Relaxed point defects in OC35Al2Si34 (Amm2)

Each is one defect in a periodic cell, named by the atoms that it adds and removes. Nearby atoms may have rearranged, and its site needn't be the most stable one. Unless it was free, the lattice is the bulk crystal's, which may come from another functional.

Al in place of one O atom (Al7C105O2Si102, charge -1), loosely relaxed in r2SCAN:
216
Lattice="0 0 8.7354 0 -9.2471 4.3677 27.776 0 0" pbc="T T T"
Si 3.16 -1.539 1.1
Si 6.226 -1.538 1.093
Si 9.29 -1.54 1.092
Si 12.355 -1.539 1.094
Si 15.421 -1.539 1.095
Si 18.487 -1.54 1.093
Si 21.55 -1.538 1.094
Si 24.616 -1.539 1.1
Al 0 -1.646 1.385
C 7.754 -4.622 2.185
C 10.821 -4.621 2.186
C 13.888 -4.622 2.188
C 16.955 -4.621 2.186
C 20.022 -4.622 2.185
C 4.699 -1.543 2.188
C 7.762 -1.541 2.186
C 10.824 -1.539 2.187
C 13.888 -1.54 2.188
C 16.952 -1.539 2.187
C 20.014 -1.541 2.186
C 23.077 -1.543 2.188
C 1.707 -1.554 2.267
C 26.069 -1.554 2.268
Si 1.706 -3.111 3.193
Si 26.07 -3.112 3.193
Si 1.576 -6.169 3.252
Si 4.668 -6.168 3.275
Si 7.748 -6.163 3.274
Si 10.819 -6.163 3.276
Si 13.888 -6.163 3.277
Si 16.957 -6.163 3.276
Si 20.028 -6.164 3.275
Si 23.108 -6.168 3.276
Si 26.2 -6.169 3.252
Si 4.673 -3.086 3.27
Si 7.747 -3.081 3.274
Si 10.819 -3.081 3.276
Si 13.888 -3.081 3.278
Si 16.958 -3.081 3.277
Si 20.029 -3.082 3.274
Si 23.104 -3.086 3.271
Si 4.677 0 3.278
Si 23.099 0 3.279
C 0 -6.25 4.208
O 0 -3.119 4.243
C 3.265 -9.234 4.394
C 6.261 -9.246 4.37
C 9.302 -9.245 4.369
C 12.358 -9.245 4.371
C 15.417 -9.245 4.371
C 18.473 -9.245 4.37
C 21.515 -9.246 4.37
C 24.511 -9.234 4.395
C 3.135 -6.166 4.372
C 6.217 -6.164 4.369
C 9.288 -6.162 4.368
C 12.355 -6.162 4.37
C 15.421 -6.162 4.371
C 18.489 -6.162 4.369
C 21.559 -6.164 4.37
C 24.641 -6.166 4.372
C 3.123 -3.098 4.4
C 6.212 -3.084 4.369
C 9.286 -3.081 4.369
C 12.354 -3.08 4.371
C 15.422 -3.081 4.372
C 18.49 -3.081 4.369
C 21.564 -3.084 4.369
C 24.653 -3.098 4.401
Al 0 -7.88 5.333
Al 0 -1.535 5.306
Al 0 -4.747 5.427
Si 3.16 -7.696 5.475
Si 6.225 -7.706 5.462
Si 9.289 -7.703 5.46
Si 12.355 -7.704 5.461
Si 15.421 -7.704 5.461
Si 18.487 -7.703 5.46
Si 21.551 -7.706 5.462
Si 24.616 -7.696 5.475
Si 3.141 -4.647 5.473
Si 6.215 -4.624 5.46
Si 9.285 -4.622 5.459
Si 12.354 -4.622 5.462
Si 15.422 -4.622 5.462
Si 18.491 -4.622 5.46
Si 21.561 -4.624 5.46
Si 24.635 -4.647 5.474
Si 3.138 -1.532 5.465
Si 6.215 -1.538 5.458
Si 9.286 -1.54 5.458
Si 12.354 -1.539 5.461
Si 15.422 -1.539 5.462
Si 18.49 -1.54 5.458
Si 21.561 -1.539 5.458
Si 24.638 -1.532 5.465
C 1.628 -7.738 6.54
C 26.148 -7.738 6.54
C 4.702 -7.702 6.56
C 7.762 -7.702 6.554
C 10.824 -7.703 6.554
C 13.888 -7.703 6.555
C 16.952 -7.703 6.554
C 20.014 -7.702 6.555
C 23.074 -7.702 6.56
C 1.614 -4.637 6.555
C 4.691 -4.619 6.551
C 7.756 -4.62 6.551
C 10.822 -4.621 6.553
C 13.888 -4.621 6.555
C 16.954 -4.621 6.554
C 20.021 -4.62 6.551
C 23.085 -4.62 6.552
C 26.162 -4.637 6.556
C 1.622 -1.569 6.553
C 26.155 -1.569 6.553
C 4.689 -1.538 6.552
C 7.758 -1.54 6.55
C 10.823 -1.539 6.553
C 13.888 -1.54 6.555
C 16.954 -1.539 6.553
C 20.018 -1.54 6.551
C 23.087 -1.538 6.553
Si 1.643 -6.197 7.542
Si 26.134 -6.197 7.543
Si 1.589 -9.234 7.641
Si 7.751 -9.246 7.642
Si 10.821 -9.245 7.644
Si 13.888 -9.245 7.645
Si 16.955 -9.245 7.644
Si 20.025 -9.246 7.642
Si 26.187 -9.234 7.641
Si 4.678 -6.16 7.63
Si 7.749 -6.161 7.64
Si 10.819 -6.162 7.643
Si 13.888 -6.163 7.645
Si 16.957 -6.162 7.644
Si 20.027 -6.161 7.641
Si 23.098 -6.16 7.631
Si 1.639 -3.13 7.623
Si 4.68 -3.079 7.641
Si 7.75 -3.08 7.641
Si 10.819 -3.08 7.644
Si 13.888 -3.08 7.646
Si 16.957 -3.08 7.644
Si 20.026 -3.08 7.642
Si 23.097 -3.079 7.641
Si 26.138 -3.13 7.624
Al 0 -1.1 7.811
C 0 -9.236 8.578
O 0 -6.149 8.585
C 0 -2.978 8.587
C 3.147 -9.243 8.745
C 6.223 -9.245 8.736
C 9.29 -9.245 8.736
C 12.356 -9.245 8.738
C 15.42 -9.245 8.738
C 18.486 -9.245 8.737
C 21.553 -9.245 8.737
C 24.63 -9.243 8.746
C 3.118 -6.157 8.709
C 6.216 -6.159 8.737
C 9.287 -6.161 8.736
C 12.355 -6.162 8.738
C 15.421 -6.162 8.738
C 18.489 -6.161 8.736
C 21.56 -6.159 8.737
C 24.658 -6.157 8.71
C 3.148 -3.082 8.745
C 6.22 -3.079 8.736
C 9.288 -3.08 8.737
C 12.355 -3.08 8.739
C 15.421 -3.08 8.739
C 18.488 -3.08 8.737
C 21.556 -3.08 8.736
C 24.629 -3.082 8.745
Si 3.177 -7.691 9.807
Si 6.228 -7.703 9.826
Si 9.29 -7.702 9.826
Si 12.355 -7.704 9.828
Si 15.421 -7.704 9.828
Si 18.486 -7.703 9.827
Si 21.548 -7.703 9.826
Si 24.6 -7.691 9.807
Al 0 -4.559 9.802
Si 3.138 -4.627 9.828
Si 6.215 -4.621 9.828
Si 9.284 -4.621 9.828
Si 12.354 -4.622 9.829
Si 15.422 -4.622 9.83
Si 18.492 -4.621 9.828
Si 21.561 -4.621 9.829
Si 24.638 -4.627 9.828
Al 0 -7.821 9.901
C 4.711 -7.701 10.913
C 7.766 -7.703 10.919
C 10.826 -7.704 10.921
C 13.888 -7.704 10.922
C 16.951 -7.704 10.921
C 20.01 -7.703 10.919
C 23.065 -7.701 10.914
C 1.711 -7.635 10.879
C 26.066 -7.636 10.88
C 1.626 -4.629 10.918
C 4.686 -4.628 10.917
C 23.09 -4.628 10.917
C 26.15 -4.63 10.918
Si 4.738 -9.24 12.008
Si 7.771 -9.246 12.01
Si 10.827 -9.245 12.012
Si 13.888 -9.245 12.013
Si 16.949 -9.245 12.012
Si 20.005 -9.246 12.01
Si 23.038 -9.24 12.009
Si 1.833 -9.113 11.97
Si 25.943 -9.114 11.972

Al in place of one O atom (Al7C105O2Si102, charge +2, atomic moments summing to 0.5 μB), loosely relaxed in r2SCAN:
216
Lattice="0 0 8.7354 0 -9.2471 4.3677 27.776 0 0" pbc="T T T"
C 3.232 -0.014 0.038
C 6.247 -0.007 0.012
C 9.297 -0.007 0.01
C 12.358 -0.006 0.01
C 15.42 -0.006 0.01
C 18.481 -0.007 0.01
C 21.53 -0.007 0.012
C 24.545 -0.013 0.038
Al 0.001 -1.568 1.064
Si 3.178 -1.569 1.108
Si 6.243 -1.551 1.1
Si 21.535 -1.551 1.1
Si 24.599 -1.568 1.108
Si 9.301 -1.549 1.099
Si 12.36 -1.548 1.099
Si 15.418 -1.548 1.099
Si 18.477 -1.549 1.099
C 1.619 -4.618 2.191
C 4.688 -4.631 2.188
C 7.754 -4.631 2.192
C 10.821 -4.631 2.193
C 13.889 -4.63 2.194
C 16.956 -4.63 2.193
C 20.024 -4.63 2.192
C 23.089 -4.631 2.188
C 26.158 -4.618 2.191
C 4.695 -1.552 2.196
C 23.083 -1.551 2.196
C 1.634 -1.526 2.18
C 7.758 -1.549 2.194
C 10.823 -1.548 2.194
C 13.889 -1.548 2.194
C 16.954 -1.548 2.194
C 20.02 -1.549 2.194
C 26.143 -1.526 2.18
Si 1.666 -3.069 3.186
Si 26.112 -3.069 3.186
Si 4.705 -6.17 3.278
Si 7.767 -6.172 3.281
Si 10.828 -6.172 3.282
Si 13.889 -6.171 3.282
Si 16.949 -6.171 3.282
Si 20.01 -6.171 3.281
Si 23.072 -6.17 3.278
Si 1.669 -6.105 3.267
Si 26.109 -6.105 3.267
Si 4.702 -3.093 3.272
Si 7.765 -3.091 3.28
Si 10.828 -3.09 3.282
Si 13.889 -3.09 3.282
Si 16.95 -3.09 3.282
Si 20.013 -3.09 3.28
Si 23.075 -3.093 3.272
Si 1.605 -0.024 3.278
Si 4.697 -0.008 3.282
Si 7.768 -0.008 3.282
Si 10.829 -0.007 3.283
Si 13.889 -0.007 3.283
Si 16.948 -0.007 3.283
Si 20.01 -0.007 3.282
Si 23.081 -0.008 3.282
Si 26.172 -0.024 3.278
C 0.001 -6.257 4.222
O 0.001 -3.114 4.231
C 0.001 -0.032 4.189
C 3.151 -6.171 4.379
C 6.219 -6.173 4.376
C 9.287 -6.172 4.377
C 12.355 -6.172 4.378
C 15.422 -6.172 4.378
C 18.49 -6.172 4.377
C 21.559 -6.173 4.376
C 24.627 -6.171 4.379
C 3.108 -3.094 4.364
C 6.211 -3.092 4.379
C 9.285 -3.09 4.377
C 12.355 -3.089 4.377
C 15.423 -3.089 4.378
C 18.493 -3.09 4.377
C 21.567 -3.091 4.379
C 24.669 -3.093 4.364
C 3.14 -0.012 4.378
C 6.218 -0.007 4.375
C 9.288 -0.007 4.378
C 12.356 -0.007 4.378
C 15.422 -0.007 4.378
C 18.489 -0.007 4.377
C 21.56 -0.007 4.375
C 24.638 -0.012 4.378
Al 0.001 -4.664 5.437
Si 3.181 -1.553 5.446
Si 24.596 -1.553 5.446
Si 3.182 -7.705 5.473
Si 6.246 -7.712 5.468
Si 9.302 -7.713 5.467
Si 12.36 -7.712 5.467
Si 15.418 -7.712 5.467
Si 18.476 -7.712 5.467
Si 21.532 -7.711 5.468
Si 24.595 -7.705 5.473
Si 3.16 -4.631 5.466
Si 6.235 -4.632 5.466
Si 9.297 -4.631 5.466
Si 12.358 -4.631 5.466
Si 15.419 -4.631 5.466
Si 18.48 -4.631 5.466
Si 21.543 -4.632 5.466
Si 24.618 -4.631 5.466
Al 0.001 -1.482 5.467
Si 6.243 -1.549 5.464
Si 9.301 -1.549 5.465
Si 12.359 -1.549 5.466
Si 15.418 -1.548 5.466
Si 18.477 -1.549 5.465
Si 21.535 -1.549 5.464
Al 0.001 -7.542 5.752
C 1.622 -4.625 6.547
C 26.156 -4.625 6.547
C 1.664 -1.591 6.528
C 26.113 -1.591 6.528
C 1.686 -7.708 6.619
C 4.696 -7.711 6.561
C 7.76 -7.713 6.562
C 10.824 -7.712 6.563
C 13.889 -7.712 6.563
C 16.954 -7.712 6.562
C 20.018 -7.712 6.562
C 23.082 -7.71 6.561
C 26.091 -7.708 6.619
C 4.681 -4.627 6.554
C 7.753 -4.631 6.56
C 10.821 -4.63 6.561
C 13.889 -4.63 6.561
C 16.957 -4.63 6.561
C 20.025 -4.631 6.56
C 23.096 -4.627 6.554
C 4.696 -1.55 6.552
C 7.76 -1.548 6.559
C 10.823 -1.548 6.561
C 13.889 -1.548 6.561
C 16.954 -1.548 6.561
C 20.018 -1.548 6.559
C 23.081 -1.55 6.552
Si 4.705 -6.168 7.641
Si 7.766 -6.171 7.648
Si 10.828 -6.171 7.65
Si 16.95 -6.171 7.65
Si 20.011 -6.171 7.648
Si 23.072 -6.168 7.642
Si 1.723 -6.138 7.563
Si 26.055 -6.138 7.563
Si 1.588 -3.091 7.633
Si 4.692 -3.088 7.649
Si 7.765 -3.089 7.648
Si 10.828 -3.089 7.649
Si 13.889 -3.089 7.65
Si 16.949 -3.089 7.65
Si 20.012 -3.089 7.649
Si 23.086 -3.088 7.649
Si 26.189 -3.09 7.634
Si 1.881 -0.112 7.568
Si 25.896 -0.112 7.568
Si 4.756 -0.012 7.643
Si 7.783 -0.008 7.648
Si 16.945 -0.007 7.65
Si 19.995 -0.008 7.648
Si 23.022 -0.012 7.643
Si 13.889 -6.171 7.65
Si 10.833 -0.007 7.65
Si 13.889 -0.007 7.65
O 0 -6.142 8.596
C 0.001 -3.054 8.569
C 6.211 -6.17 8.746
C 9.285 -6.171 8.746
C 12.355 -6.171 8.746
C 15.423 -6.171 8.746
C 18.493 -6.17 8.746
C 21.566 -6.169 8.746
C 3.134 -3.089 8.737
C 6.216 -3.089 8.742
C 9.287 -3.089 8.744
C 12.355 -3.089 8.745
C 15.422 -3.089 8.745
C 18.491 -3.089 8.745
C 21.562 -3.088 8.742
C 24.644 -3.089 8.737
C 3.115 -6.158 8.769
C 24.663 -6.158 8.769
Al 0.001 -7.716 9.615
Si 3.167 -7.728 9.819
Si 6.236 -7.715 9.829
Si 9.298 -7.713 9.832
Si 12.359 -7.713 9.834
Si 15.419 -7.712 9.834
Si 18.48 -7.713 9.832
Si 21.542 -7.714 9.829
Si 24.61 -7.728 9.819
Si 3.164 -4.605 9.838
Si 6.236 -4.627 9.832
Si 9.298 -4.629 9.833
Si 12.359 -4.63 9.834
Si 15.419 -4.63 9.834
Si 18.48 -4.629 9.833
Si 21.541 -4.627 9.832
Si 24.613 -4.604 9.838
Al 0.001 -4.543 9.802
C 1.603 -7.697 10.92
C 4.679 -7.714 10.925
C 7.753 -7.713 10.928
C 10.821 -7.713 10.929
C 13.889 -7.713 10.93
C 16.956 -7.712 10.929
C 20.024 -7.712 10.928
C 23.099 -7.714 10.925
C 26.175 -7.697 10.92
Al 0.001 -8.02 12.092

Al in place of one C atom (Al7C104O3Si102, charge -1), relaxed in r2SCAN:
216
Lattice="0 0 8.7354 0 -9.2471 4.3677 27.776 0 0" pbc="T T T"
C 3.057 0.001 0.012
C 6.156 0 0.002
C 18.536 0.001 0.001
C 21.612 0 0.003
C 24.709 0.001 0.012
Si 3.103 -1.555 1.093
Si 9.229 -1.57 1.059
Si 15.47 -1.569 1.059
Si 24.665 -1.554 1.093
Al 27.772 -1.593 1.063
Si 6.172 -1.544 1.091
Si 12.35 -1.533 1.089
Si 18.529 -1.543 1.09
Si 21.596 -1.544 1.092
C 10.751 -1.589 2.108
C 13.948 -1.589 2.108
C 1.601 -4.63 2.195
C 7.705 -4.624 2.186
C 10.796 -4.618 2.193
C 13.903 -4.618 2.193
C 16.995 -4.623 2.186
C 20.063 -4.623 2.184
C 26.167 -4.63 2.195
C 1.596 -1.531 2.194
C 4.635 -1.54 2.182
C 7.699 -1.543 2.181
C 17.001 -1.543 2.181
C 20.069 -1.541 2.184
C 23.13 -1.54 2.182
C 26.168 -1.532 2.194
Si 10.559 -0.003 3.109
Si 14.141 -0.002 3.109
Si 1.633 -3.081 3.18
Si 26.141 -3.081 3.183
Si 1.556 -6.163 3.267
Si 4.634 -6.165 3.277
Si 7.704 -6.155 3.273
Si 16.995 -6.155 3.273
Si 20.062 -6.164 3.275
Si 23.135 -6.165 3.277
Si 26.213 -6.164 3.266
Si 10.778 -6.139 3.317
Si 13.922 -6.139 3.316
Si 4.637 -3.083 3.27
Si 7.716 -3.08 3.276
Si 10.803 -3.077 3.279
Si 13.895 -3.077 3.279
Si 16.98 -3.079 3.276
Si 20.061 -3.082 3.274
Si 23.136 -3.083 3.27
Si 1.551 0.001 3.266
Si 4.618 -0.001 3.277
Si 7.665 0.001 3.277
Si 17.034 0.001 3.276
Si 20.078 0 3.276
Si 23.14 0 3.277
Si 26.213 0.001 3.266
C 27.771 -6.165 4.222
O 27.768 -3.083 4.224
C 27.768 -0.001 4.222
C 9.234 -9.245 4.367
C 12.349 -9.245 4.371
C 15.462 -9.245 4.366
C 3.098 -6.164 4.37
C 6.164 -6.164 4.368
C 12.35 -6.183 4.377
C 18.536 -6.164 4.368
C 21.6 -6.164 4.368
C 24.668 -6.165 4.369
C 9.217 -6.125 4.371
C 15.483 -6.125 4.371
C 12.349 -3.176 4.369
C 3.06 -3.082 4.38
C 6.163 -3.083 4.372
C 9.253 -3.071 4.373
C 15.443 -3.071 4.372
C 18.529 -3.082 4.37
C 21.609 -3.082 4.371
C 24.708 -3.082 4.38
C 3.087 0 4.37
C 6.133 0 4.369
C 9.149 0.001 4.375
C 15.55 0.001 4.375
C 18.566 0 4.369
C 21.611 0 4.368
C 24.67 0 4.37
Si 9.23 -7.676 5.43
Si 15.47 -7.676 5.43
Al 27.772 -7.655 5.431
Al 27.773 -4.674 5.432
Al 27.772 -1.491 5.431
Si 3.103 -7.693 5.462
Si 6.172 -7.703 5.459
Si 12.35 -7.711 5.459
Si 18.529 -7.704 5.458
Si 21.595 -7.703 5.46
Si 24.665 -7.693 5.462
Si 12.35 -4.667 5.471
Si 3.106 -4.636 5.462
Si 6.18 -4.627 5.46
Si 9.254 -4.611 5.471
Si 15.446 -4.61 5.471
Si 18.52 -4.626 5.459
Si 21.592 -4.626 5.46
Si 24.664 -4.636 5.462
Si 3.103 -1.528 5.462
Si 6.174 -1.538 5.461
Si 9.256 -1.537 5.468
Si 15.444 -1.538 5.468
Si 18.526 -1.54 5.46
Si 21.595 -1.539 5.46
Si 24.665 -1.528 5.462
Si 12.35 -1.777 5.642
C 7.698 -7.703 6.549
C 10.752 -7.653 6.483
C 13.948 -7.653 6.483
C 17.002 -7.703 6.548
C 1.598 -7.712 6.563
C 4.636 -7.707 6.55
C 20.068 -7.705 6.552
C 23.129 -7.707 6.55
C 26.167 -7.712 6.563
C 1.599 -4.613 6.562
C 4.641 -4.622 6.55
C 7.706 -4.623 6.554
C 10.797 -4.628 6.56
C 13.902 -4.628 6.56
C 16.994 -4.623 6.554
C 20.062 -4.623 6.552
C 23.127 -4.622 6.55
C 26.168 -4.614 6.562
C 10.745 -1.588 6.63
C 13.955 -1.588 6.63
C 1.599 -1.548 6.564
C 4.637 -1.543 6.551
C 7.703 -1.544 6.556
C 16.997 -1.544 6.556
C 20.067 -1.542 6.553
C 23.128 -1.543 6.551
C 26.167 -1.548 6.564
Si 1.633 -6.163 7.548
Si 4.637 -6.165 7.637
Si 7.716 -6.167 7.644
Si 10.803 -6.168 7.648
Si 13.895 -6.168 7.648
Si 16.98 -6.167 7.644
Si 20.06 -6.165 7.642
Si 23.136 -6.165 7.638
Si 26.141 -6.163 7.551
Si 1.556 -3.082 7.634
Si 4.634 -3.083 7.645
Si 7.705 -3.092 7.642
Si 16.994 -3.091 7.642
Si 20.062 -3.082 7.643
Si 23.135 -3.083 7.644
Si 26.213 -3.082 7.634
Si 4.633 0 7.637
Si 7.708 0 7.639
Si 16.988 0.001 7.64
Si 20.065 0 7.642
Si 23.138 0 7.637
Si 10.778 -3.109 7.684
Si 13.922 -3.109 7.683
Si 10.796 0 7.656
Si 13.902 0 7.656
O 27.768 -6.165 8.592
C 27.771 -3.084 8.589
O 27.767 0 8.592
Al 12.35 -9.243 8.738
C 3.06 -6.164 8.748
C 6.163 -6.164 8.739
C 9.253 -6.174 8.741
C 15.443 -6.174 8.741
C 18.529 -6.164 8.737
C 21.609 -6.164 8.738
C 24.708 -6.164 8.748
C 12.349 -6.066 8.74
C 3.098 -3.083 8.737
C 6.164 -3.083 8.736
C 9.217 -3.122 8.74
C 12.35 -3.062 8.744
C 15.482 -3.122 8.74
C 18.536 -3.082 8.736
C 21.6 -3.083 8.736
C 24.668 -3.083 8.737
Al 27.772 -7.757 9.799
Si 3.103 -7.719 9.829
Si 6.174 -7.709 9.829
Si 9.255 -7.71 9.836
Si 15.444 -7.709 9.836
Si 18.526 -7.707 9.828
Si 21.596 -7.708 9.828
Si 24.666 -7.719 9.829
Si 3.107 -4.611 9.83
Si 6.18 -4.62 9.828
Si 9.253 -4.636 9.84
Si 12.35 -4.578 9.84
Si 15.446 -4.636 9.839
Si 18.521 -4.621 9.827
Si 21.592 -4.621 9.828
Si 24.664 -4.611 9.83
Al 27.773 -4.574 9.799
Si 12.35 -7.466 10.013
C 1.597 -7.695 10.93
C 4.636 -7.704 10.919
C 7.703 -7.702 10.923
C 16.997 -7.702 10.923
C 20.067 -7.705 10.921
C 23.129 -7.704 10.919
C 26.169 -7.696 10.93
C 4.642 -4.625 10.918
C 23.127 -4.625 10.918
C 10.745 -7.66 11
C 13.955 -7.66 11
Si 1.631 -9.246 11.916
Si 26.141 -9.246 11.919

Si in place of one O atom (Al6C105O2Si103, charge +2), loosely relaxed in r2SCAN:
216
Lattice="0 0 8.7354 0 -9.2471 4.3677 27.776 0 0" pbc="T T T"
C 6.249 -0.001 0.007
C 9.297 0 0.005
C 12.357 0 0.003
C 15.42 -0.001 0.002
C 18.48 -0.001 0.002
C 21.529 -0.003 0.002
Si 3.186 -1.544 1.106
Si 6.245 -1.542 1.096
Si 9.301 -1.541 1.094
Si 12.359 -1.541 1.092
Si 15.418 -1.542 1.091
Si 18.476 -1.543 1.091
Si 21.532 -1.544 1.091
Si 24.594 -1.546 1.099
Al 0.007 -1.663 1.386
C 7.751 -4.623 2.189
C 10.82 -4.623 2.188
C 13.888 -4.624 2.186
C 16.956 -4.624 2.186
C 20.025 -4.625 2.185
C 4.698 -1.545 2.194
C 7.759 -1.542 2.191
C 10.823 -1.541 2.189
C 13.888 -1.542 2.187
C 16.954 -1.542 2.187
C 20.018 -1.543 2.187
C 23.08 -1.547 2.187
C 26.096 -1.535 2.245
C 1.687 -1.535 2.253
Si 1.72 -3.11 3.192
Si 26.054 -3.112 3.184
Si 1.587 -6.168 3.259
Si 4.691 -6.166 3.279
Si 7.764 -6.165 3.278
Si 10.827 -6.165 3.276
Si 13.888 -6.165 3.275
Si 16.95 -6.166 3.274
Si 20.013 -6.167 3.274
Si 23.085 -6.169 3.274
Si 26.189 -6.172 3.254
Si 4.706 -3.089 3.27
Si 7.765 -3.083 3.277
Si 10.826 -3.083 3.276
Si 13.888 -3.083 3.275
Si 16.95 -3.084 3.275
Si 20.011 -3.085 3.273
Si 23.069 -3.093 3.262
Si 4.697 0.001 3.281
Si 7.767 0 3.278
Si 10.828 0 3.277
Si 13.888 0 3.275
Si 16.948 -0.001 3.275
Si 20.01 -0.002 3.274
Si 23.079 -0.002 3.274
C -0.001 -6.193 4.197
O 0 -3.11 4.223
C 3.249 -9.241 4.409
C 24.538 -9.245 4.397
C 3.129 -6.163 4.368
C 6.214 -6.165 4.373
C 9.286 -6.165 4.372
C 12.355 -6.165 4.371
C 15.422 -6.165 4.37
C 18.491 -6.166 4.37
C 21.563 -6.167 4.368
C 24.647 -6.167 4.362
C 3.115 -3.097 4.393
C 6.21 -3.086 4.377
C 9.284 -3.083 4.373
C 12.354 -3.083 4.371
C 15.422 -3.083 4.37
C 18.492 -3.084 4.37
C 21.566 -3.088 4.371
C 24.656 -3.102 4.381
C 9.287 0.001 4.373
C 12.355 0 4.371
C 15.421 -0.001 4.37
C 18.489 0 4.37
C 21.559 -0.001 4.367
Al 27.77 -1.541 5.259
Al -0.001 -4.693 5.427
Si 3.16 -1.524 5.438
Si 24.609 -1.533 5.428
Si 3.183 -7.687 5.472
Si 6.243 -7.704 5.464
Si 9.3 -7.706 5.462
Si 12.358 -7.706 5.459
Si 15.418 -7.706 5.459
Si 18.477 -7.707 5.459
Si 21.535 -7.707 5.459
Si 24.597 -7.692 5.464
Al 0.005 -7.605 5.489
Si 24.614 -4.65 5.461
Si 3.161 -4.647 5.468
Si 6.234 -4.628 5.464
Si 9.296 -4.624 5.461
Si 12.358 -4.624 5.46
Si 15.419 -4.624 5.459
Si 18.48 -4.625 5.458
Si 21.542 -4.629 5.459
Si 6.231 -1.54 5.457
Si 9.296 -1.541 5.459
Si 12.357 -1.542 5.459
Si 15.419 -1.542 5.458
Si 18.48 -1.542 5.457
Si 21.543 -1.542 5.452
C 23.094 -4.625 6.55
C 1.582 -1.567 6.534
C 26.176 -1.582 6.515
C 23.103 -1.543 6.547
C 1.646 -7.718 6.562
C 4.696 -7.702 6.562
C 7.758 -7.705 6.559
C 10.823 -7.705 6.556
C 13.888 -7.706 6.554
C 16.954 -7.706 6.554
C 20.019 -7.706 6.555
C 23.083 -7.705 6.555
C 26.135 -7.722 6.555
C 1.612 -4.627 6.563
C 4.682 -4.623 6.556
C 7.752 -4.623 6.557
C 10.821 -4.623 6.555
C 13.888 -4.624 6.554
C 16.956 -4.624 6.554
C 20.024 -4.625 6.553
C 26.162 -4.631 6.559
C 4.669 -1.539 6.553
C 7.75 -1.541 6.555
C 10.82 -1.541 6.555
C 13.888 -1.542 6.554
C 16.956 -1.542 6.554
C 20.025 -1.542 6.551
Si 1.67 -6.173 7.564
Si 4.7 -6.163 7.642
Si 7.764 -6.164 7.645
Si 10.826 -6.164 7.644
Si 13.888 -6.165 7.642
Si 16.95 -6.165 7.642
Si 20.013 -6.165 7.641
Si 23.077 -6.166 7.634
Si 26.105 -6.176 7.558
Si 1.673 -3.125 7.615
Si 4.702 -3.082 7.642
Si 7.765 -3.082 7.644
Si 10.827 -3.082 7.644
Si 13.888 -3.083 7.643
Si 16.949 -3.083 7.642
Si 20.011 -3.083 7.64
Si 23.073 -3.084 7.637
Si 26.097 -3.127 7.606
Si 7.782 0 7.645
Si 10.832 0 7.644
Si 13.888 0 7.643
Si 16.945 -0.001 7.642
Si 19.995 -0.001 7.641
Si 1.606 -9.225 7.655
Si 26.171 -9.227 7.651
Si 0.001 -1.139 7.795
C 0 -9.222 8.563
O 0.001 -6.114 8.604
C 27.773 -2.896 8.556
C 3.14 -9.238 8.745
C 6.217 -9.246 8.741
C 24.635 -9.242 8.738
C 3.108 -6.162 8.742
C 6.21 -6.162 8.744
C 9.284 -6.163 8.741
C 12.354 -6.165 8.738
C 15.422 -6.165 8.738
C 18.492 -6.165 8.738
C 21.566 -6.165 8.738
C 24.667 -6.165 8.735
C 3.144 -3.077 8.742
C 6.216 -3.081 8.739
C 9.286 -3.082 8.74
C 12.354 -3.082 8.739
C 15.422 -3.083 8.738
C 18.49 -3.083 8.737
C 21.559 -3.083 8.735
C 24.63 -3.08 8.738
Si 3.172 -7.709 9.829
Si 6.24 -7.705 9.83
Si 9.299 -7.705 9.829
Si 12.358 -7.706 9.827
Si 15.418 -7.706 9.826
Si 18.477 -7.706 9.826
Si 21.536 -7.707 9.825
Si 24.603 -7.71 9.821
Al -0.001 -4.559 9.794
Si 3.161 -4.619 9.829
Si 6.234 -4.622 9.83
Si 9.296 -4.623 9.829
Si 12.357 -4.624 9.827
Si 15.419 -4.624 9.826
Si 18.48 -4.624 9.826
Si 21.542 -4.625 9.824
Si 24.614 -4.623 9.823
Al 0 -7.778 9.85
C 1.658 -7.683 10.916
C 4.696 -7.703 10.921
C 7.759 -7.705 10.924
C 10.823 -7.706 10.923
C 13.888 -7.706 10.922
C 16.954 -7.706 10.921
C 20.018 -7.707 10.92
C 23.081 -7.706 10.915
C 26.115 -7.681 10.904
C 1.618 -4.62 10.904
C 4.682 -4.626 10.919
C 23.093 -4.631 10.912
C 26.156 -4.624 10.9
Si 1.853 -9.176 11.985
Si 4.753 -9.241 12.013
Si 23.027 -9.245 12.007
Si 25.927 -9.189 11.955
